Relaxed structures: F-43m CdTe(111)A on I41/amd TaBO4(110)

4 cells of CdTe(111)A on 3 of TaBO4(110), with [1-10] along [1-10]; the film is strained by +2.9% and −5.0% in the plane and +0.9% along its normal. The learned potential PET-MAD placed the film on the substrate, for up to three pairs of terminations. DFT then relaxed up to 6 Å on each side of the interface, with the rest of the substrate held and the rest of the film rigid, and the same atoms of each slab alone.

The interface (24 B, 24 Cd, 96 O, 24 Ta and 24 Te atoms), relaxed in r2SCAN+rVV10:
192
Lattice="-7.4377 4.6516 0 -0.6449 -9.3033 0 0 0 53.76" pbc="T T F"
O -1.923 -8.261 7.118
O -1.613 -5.7 7.107
O -4.187 -3.609 7.118
O -3.877 -1.049 7.107
O -6.452 1.042 7.118
O -6.142 3.603 7.107
B -1.776 -6.979 7.846
B -4.04 -2.327 7.846
B -6.305 2.325 7.846
Ta -5.496 -4.651 8.101
Ta -0.323 -4.651 8.101
Ta -2.587 0 8.101
O -3.018 -7.254 8.732
O -0.546 -6.693 8.746
O -5.282 -2.603 8.732
O -2.81 -2.042 8.746
O -7.547 2.049 8.732
O -5.074 2.61 8.746
O -4.102 -5.023 9.449
O -6.894 -4.276 9.443
O -1.72 -4.276 9.443
O -6.367 -0.372 9.449
O -1.193 -0.372 9.449
O -3.985 0.375 9.443
Ta -4.363 -6.976 10.198
B -2.91 -4.65 10.234
Ta -6.627 -2.324 10.198
Ta -1.454 -2.324 10.198
B -5.174 0.002 10.234
B -0.001 0.001 10.234
O -0.792 -8.08 11.006
O -2.757 -5.876 11
O -3.057 -3.428 11.006
O -5.021 -1.224 11
O -5.321 1.224 11.006
O -7.285 3.428 11
O -5.344 -5.878 11.614
O -5.646 -3.426 11.612
O -0.473 -3.426 11.612
O -7.608 -1.226 11.614
O -2.434 -1.226 11.614
O -2.737 1.226 11.612
Ta -1.777 -6.977 12.399
B -5.496 -4.652 12.399
B -0.322 -4.652 12.399
Ta -4.041 -2.326 12.399
B -2.587 0 12.399
Ta -6.306 2.326 12.399
O -6.671 -5.05 13.185
O -1.498 -5.05 13.185
O -4.321 -4.253 13.185
O -3.762 -0.398 13.185
O -6.585 0.398 13.185
O -1.411 0.398 13.185
O -3.188 -6.579 13.807
O -7.803 -2.724 13.807
O -2.63 -2.724 13.807
O -5.453 -1.927 13.807
O -0.279 -1.927 13.807
O -4.894 1.927 13.807
Ta -2.909 -4.652 14.592
B -6.628 -2.326 14.592
B -1.455 -2.326 14.592
Ta -5.173 0 14.592
Ta 0 0 14.592
B -3.719 2.326 14.592
O -4.52 -5.746 15.378
O -6.472 -3.557 15.378
O -1.298 -3.557 15.378
O -6.784 -1.095 15.378
O -1.611 -1.095 15.378
O -3.563 1.095 15.378
O -1.621 -8.209 16
O -1.933 -5.746 16
O -3.885 -3.557 16
O -4.198 -1.095 16
O -6.149 1.095 16
O -6.462 3.557 16
B -1.777 -6.977 16.786
Ta -5.496 -4.652 16.786
Ta -0.322 -4.652 16.786
B -4.041 -2.326 16.786
Ta -2.587 0 16.786
B -6.306 2.326 16.786
O -2.952 -7.376 17.571
O -0.602 -6.579 17.571
O -5.217 -2.724 17.571
O -2.866 -1.927 17.571
O -7.481 1.928 17.571
O -5.13 2.724 17.571
O -4.085 -5.05 18.194
O -6.907 -4.253 18.194
O -1.734 -4.253 18.194
O -6.349 -0.398 18.194
O -1.175 -0.398 18.194
O -3.998 0.398 18.194
B -2.909 -4.652 18.979
Ta -6.628 -2.326 18.979
Ta -1.455 -2.326 18.979
B -5.173 0 18.979
B 0 0 18.979
Ta -3.719 2.326 18.979
O -0.805 -8.075 19.775
O -2.762 -5.877 19.759
O -3.061 -3.417 19.763
O -5.023 -1.227 19.765
O -5.322 1.223 19.761
O -7.279 3.42 19.772
O -5.311 -5.891 20.398
O -5.628 -3.443 20.358
O -0.466 -3.424 20.377
O -7.619 -1.233 20.385
O -2.46 -1.196 20.367
O -2.772 1.244 20.415
B -5.472 -4.65 21.14
Ta -1.816 -6.946 21.181
B -0.331 -4.654 21.166
Ta -4.043 -2.316 21.182
B -2.604 0.006 21.163
Ta -6.274 2.291 21.174
O -6.647 -5.04 21.934
O -1.542 -5.026 21.923
O -6.568 0.374 21.94
O -4.302 -4.241 21.957
O -3.788 -0.386 21.985
O -1.433 0.389 21.965
O -2.568 -2.622 22.536
O -5.524 -1.997 22.548
O -7.916 -2.64 22.609
O -0.177 -2.011 22.598
O -3.147 -6.621 22.708
O -4.935 1.979 22.684
Ta -8.045 -4.638 23.23
Ta -2.953 -4.573 23.353
B -1.336 -2.383 23.443
Ta -5.154 -0.056 23.365
B -6.735 -2.292 23.453
B -4.378 -6.938 23.576
O -1.396 -3.655 24.164
O -6.805 -3.579 24.235
O -6.757 -1.021 24.19
O -1.171 -1.092 24.296
O -4.288 -5.689 24.35
O -3.862 1.137 24.415
Te -4.007 -2.175 25.051
Cd -0.394 -5.327 26.371
Cd -1.859 -1.073 26.563
Cd -3.993 2.089 26.606
Te -2.035 -7.703 27.395
Cd -5.062 -3.221 27.379
Te -6.555 -5.514 27.61
Te -5.489 -0.405 27.847
Te -2.14 -3.569 27.863
Cd -2.303 -7.713 30.351
Cd -6.027 -5.434 30.405
Cd -1.966 -3.097 30.591
Cd -5.749 -0.757 30.6
Te -3.4 -5.34 31.465
Te -7.119 -3.015 31.465
Te -3.078 -0.689 31.465
Te -6.797 1.637 31.465
Cd -3.443 -5.41 34.287
Cd -7.161 -3.085 34.287
Cd -3.12 -0.759 34.287
Cd -6.839 1.567 34.287
Te -0.814 -5.34 35.267
Te -4.532 -3.015 35.267
Te -0.491 -0.689 35.267
Te -4.21 1.637 35.267
Cd -0.856 -5.41 38.089
Cd -4.575 -3.085 38.089
Cd -0.533 -0.759 38.089
Cd -4.252 1.567 38.089
Te -2.268 -7.666 39.069
Te -5.987 -5.34 39.069
Te -1.946 -3.015 39.069
Te -5.665 -0.689 39.069
Cd -2.31 -7.736 41.891
Cd -6.029 -5.41 41.891
Cd -1.988 -3.085 41.891
Cd -5.707 -0.759 41.891
Te -6.787 1.654 42.807
Te -3.398 -5.312 42.878
Te -7.097 -3 42.875
Te -3.074 -0.681 42.885
Cd -2.68 -0.052 45.591
Cd -6.736 1.736 45.621
Cd -3.116 -5.713 45.656
Cd -7.589 -2.916 45.651
Te -0.686 -5.124 46.824
Te -0.327 -0.588 46.89
Te -4.195 1.828 46.888

The strained slab of F-43m CdTe(111)A alone (24 Cd and 24 Te atoms), relaxed in r2SCAN+rVV10:
48
Lattice="-7.4377 4.6516 0 -0.6449 -9.3033 0 0 0 35.84" pbc="T T F"
Te -7.056 -1.767 6.59
Cd -0.94 -5.067 8.564
Cd -5.248 -2.349 8.555
Cd -1.135 -0.531 9.635
Te -2.576 -2.879 9.682
Cd -4.694 2.071 9.884
Te -2.604 -7.199 9.95
Te -6.49 -4.758 9.963
Te -6.084 -0.214 10.273
Cd -2.412 -2.589 12.662
Cd -2.712 -7.202 12.784
Cd -6.428 -4.88 12.79
Cd -6.122 -0.25 13.012
Te -3.802 -4.816 13.789
Te -7.521 -2.491 13.789
Te -3.479 -0.165 13.789
Te -7.198 2.161 13.789
Cd -3.844 -4.886 16.611
Cd -7.563 -2.561 16.611
Cd -3.522 -0.235 16.611
Cd -7.24 2.091 16.611
Te -1.215 -4.816 17.591
Te -4.934 -2.491 17.591
Te -0.893 -0.165 17.591
Te -4.611 2.161 17.591
Cd -1.257 -4.886 20.413
Cd -4.976 -2.561 20.413
Cd -0.935 -0.235 20.413
Cd -4.654 2.091 20.413
Te -2.67 -7.142 21.393
Te -6.388 -4.816 21.393
Te -2.347 -2.491 21.393
Te -6.066 -0.165 21.393
Cd -2.712 -7.212 24.215
Cd -6.431 -4.886 24.215
Cd -2.389 -2.561 24.215
Cd -6.108 -0.235 24.215
Te -7.189 2.178 25.13
Te -3.8 -4.788 25.202
Te -7.498 -2.476 25.198
Te -3.475 -0.157 25.208
Cd -3.081 0.472 27.915
Cd -7.137 2.26 27.945
Cd -0.553 -7.044 27.975
Cd -3.518 -5.189 27.98
Te -1.087 -4.6 29.148
Te -0.729 -0.064 29.213
Te -4.597 2.352 29.212

The interface (24 B, 24 Cd, 96 O, 24 Ta and 24 Te atoms), relaxed in r2SCAN+rVV10:
192
Lattice="-7.4377 4.6516 0 -0.6449 -9.3033 0 0 0 53.76" pbc="T T F"
O -1.923 -8.261 7.15
O -1.613 -5.7 7.139
O -4.187 -3.609 7.15
O -3.877 -1.049 7.139
O -6.452 1.042 7.15
O -6.142 3.603 7.139
B -1.776 -6.979 7.877
B -4.04 -2.327 7.877
B -6.305 2.325 7.877
Ta -5.496 -4.651 8.132
Ta -0.323 -4.651 8.132
Ta -2.587 0 8.132
O -3.018 -7.254 8.763
O -0.546 -6.693 8.778
O -5.282 -2.603 8.763
O -2.81 -2.042 8.778
O -7.547 2.049 8.763
O -5.074 2.61 8.778
O -4.102 -5.023 9.481
O -6.894 -4.276 9.474
O -1.72 -4.276 9.474
O -6.367 -0.372 9.481
O -1.193 -0.372 9.481
O -3.985 0.375 9.474
Ta -4.363 -6.976 10.229
Ta -6.627 -2.324 10.229
Ta -1.454 -2.324 10.229
B -2.91 -4.65 10.265
B -5.174 0.002 10.265
B -0.001 0.001 10.265
O -0.792 -8.08 11.037
O -2.757 -5.876 11.031
O -3.057 -3.428 11.037
O -5.021 -1.224 11.031
O -5.321 1.224 11.037
O -7.285 3.428 11.031
O -5.344 -5.878 11.645
O -5.646 -3.426 11.643
O -0.473 -3.426 11.643
O -7.608 -1.226 11.645
O -2.434 -1.226 11.645
O -2.737 1.226 11.643
Ta -1.777 -6.977 12.431
B -5.496 -4.652 12.431
B -0.322 -4.652 12.431
Ta -4.041 -2.326 12.431
B -2.587 0 12.431
Ta -6.306 2.326 12.431
O -6.671 -5.05 13.216
O -1.498 -5.05 13.216
O -4.321 -4.253 13.216
O -3.762 -0.398 13.216
O -6.585 0.398 13.216
O -1.411 0.398 13.216
O -3.188 -6.579 13.839
O -7.803 -2.724 13.839
O -2.63 -2.724 13.839
O -5.453 -1.927 13.839
O -0.279 -1.927 13.839
O -4.894 1.927 13.839
Ta -2.909 -4.652 14.624
B -6.628 -2.326 14.624
B -1.455 -2.326 14.624
Ta -5.173 0 14.624
Ta 0 0 14.624
B -3.719 2.326 14.624
O -4.52 -5.746 15.409
O -6.472 -3.557 15.409
O -1.298 -3.557 15.409
O -6.784 -1.095 15.409
O -1.611 -1.095 15.409
O -3.563 1.095 15.409
O -1.621 -8.209 16.032
O -1.933 -5.746 16.032
O -3.885 -3.557 16.032
O -4.198 -1.095 16.032
O -6.149 1.095 16.032
O -6.462 3.557 16.032
B -1.777 -6.977 16.817
Ta -5.496 -4.652 16.817
Ta -0.322 -4.652 16.817
B -4.041 -2.326 16.817
Ta -2.587 0 16.817
B -6.306 2.326 16.817
O -2.952 -7.376 17.602
O -0.602 -6.579 17.602
O -5.217 -2.724 17.602
O -2.866 -1.927 17.602
O -7.481 1.928 17.602
O -5.13 2.724 17.602
O -4.085 -5.05 18.225
O -6.907 -4.253 18.225
O -1.734 -4.253 18.225
O -6.349 -0.398 18.225
O -1.175 -0.398 18.225
O -3.998 0.398 18.225
B -2.909 -4.652 19.01
Ta -6.628 -2.326 19.01
Ta -1.455 -2.326 19.01
B -5.173 0 19.01
B 0 0 19.01
Ta -3.719 2.326 19.01
O -0.795 -8.073 19.798
O -2.756 -5.879 19.797
O -3.062 -3.427 19.801
O -5.021 -1.232 19.793
O -5.324 1.229 19.801
O -7.285 3.426 19.802
O -5.342 -5.88 20.428
O -5.649 -3.431 20.416
O -0.477 -3.42 20.419
O -7.603 -1.223 20.418
O -2.427 -1.23 20.41
O -2.735 1.225 20.404
Ta -1.774 -6.972 21.208
B -5.497 -4.652 21.195
B -0.321 -4.646 21.186
Ta -4.045 -2.331 21.207
B -2.586 -0.001 21.171
Ta -6.305 2.329 21.218
O -3.782 -0.387 21.942
O -6.693 -5.029 21.982
O -1.509 -5.031 21.973
O -4.314 -4.271 21.991
O -6.57 0.392 21.97
O -1.396 0.389 21.963
O -3.134 -6.665 22.642
O -7.867 -2.626 22.685
O -2.699 -2.627 22.665
O -5.396 -2.031 22.664
O -0.223 -2.012 22.687
O -4.968 2.039 22.696
Ta -2.899 -4.644 23.334
Ta -5.16 0.001 23.307
Ta -0.018 -0.001 23.326
B -4.334 -6.995 23.542
B -1.472 -2.32 23.541
B -6.626 -2.311 23.557
O -1.407 -1.018 24.246
O -3.771 1.005 24.212
O -4.19 -5.741 24.323
O -6.767 -3.591 24.312
O -1.565 -3.598 24.266
O -6.478 -1.031 24.275
Cd -6.882 -3.484 26.926
Cd -2.349 -1.005 26.987
Cd -3.306 -6.15 27.067
Te -0.597 -5.669 27.133
Te -4.068 -3.4 27.091
Te -7.103 3.187 27.141
Te -4.234 0.945 27.357
Cd -0.523 -5.843 29.938
Cd -4.047 -3.418 29.969
Cd -7.331 3.447 29.97
Cd -3.806 1.048 30.129
Te -1.771 -8.169 30.974
Te -5.369 -5.729 30.991
Te -1.424 -3.381 30.975
Te -5.318 -1.154 31.008
Cd -1.749 -8.037 33.801
Cd -5.468 -5.711 33.801
Cd -1.427 -3.385 33.801
Cd -5.146 -1.059 33.801
Te -2.839 -5.641 34.781
Te -6.558 -3.315 34.781
Te -2.517 -0.989 34.781
Te -6.236 1.336 34.781
Cd -2.881 -5.711 37.603
Cd -6.6 -3.385 37.603
Cd -2.559 -1.06 37.603
Cd -6.278 1.266 37.603
Te -3.971 -3.315 38.583
Te -7.69 -0.989 38.583
Te -3.649 1.336 38.583
Te -7.368 3.662 38.583
Cd -4.013 -3.385 41.405
Cd -7.732 -1.06 41.405
Cd -3.691 1.266 41.405
Cd -7.41 3.592 41.405
Te -1.707 -7.967 42.385
Te -5.426 -5.641 42.385
Te -1.385 -3.315 42.385
Te -5.103 -0.989 42.385
Cd -0.908 -2.581 44.994
Cd -1.255 -7.6 45.1
Cd -5.304 -5.358 45.189
Cd -5.071 -1.067 45.259
Te -2.529 -5.253 46.148
Te -6.028 1.455 46.374
Te -6.39 -3.217 46.539
Te -2.491 -0.901 46.506
Cd -3.239 1.784 46.61

The strained slab of F-43m CdTe(111)A alone (24 Cd and 24 Te atoms), relaxed in r2SCAN+rVV10:
48
Lattice="-7.4377 4.6516 0 -0.6449 -9.3033 0 0 0 33.6" pbc="T T F"
Cd -2.943 -6.151 7.082
Cd -6.979 -3.652 7.082
Te -4.123 -3.562 7.105
Cd -2.593 -1.132 7.08
Te -7.703 -1.027 7.054
Te -4.126 1.13 7.09
Te -7.327 3.105 7.09
Cd -7.782 -1.155 9.883
Cd -3.777 1.149 9.907
Cd -7.464 3.449 9.906
Cd -4.08 -3.504 9.951
Te -1.76 -8.079 10.876
Te -5.482 -5.752 10.926
Te -1.443 -3.433 10.922
Te -5.162 -1.102 10.922
Cd -1.726 -8.015 13.728
Cd -5.444 -5.689 13.728
Cd -1.403 -3.364 13.728
Cd -5.122 -1.038 13.728
Te -2.815 -5.62 14.708
Te -6.534 -3.294 14.708
Te -2.493 -0.968 14.708
Te -6.212 1.358 14.708
Cd -2.858 -5.689 17.53
Cd -6.577 -3.364 17.53
Cd -2.535 -1.038 17.53
Cd -6.254 1.288 17.53
Te -3.947 -3.294 18.51
Te -7.666 -0.968 18.51
Te -3.625 1.358 18.51
Te -7.344 3.684 18.51
Cd -3.99 -3.364 21.332
Cd -7.709 -1.038 21.332
Cd -3.667 1.288 21.332
Cd -7.386 3.614 21.332
Te -1.683 -7.945 22.312
Te -5.402 -5.62 22.312
Te -1.361 -3.294 22.312
Te -5.08 -0.968 22.312
Cd -0.884 -2.559 24.921
Cd -1.231 -7.578 25.027
Cd -5.281 -5.336 25.116
Cd -5.047 -1.045 25.186
Te -2.505 -5.231 26.075
Te -6.005 1.477 26.302
Te -2.468 -0.879 26.433
Te -6.366 -3.195 26.466
Cd -3.215 1.806 26.537
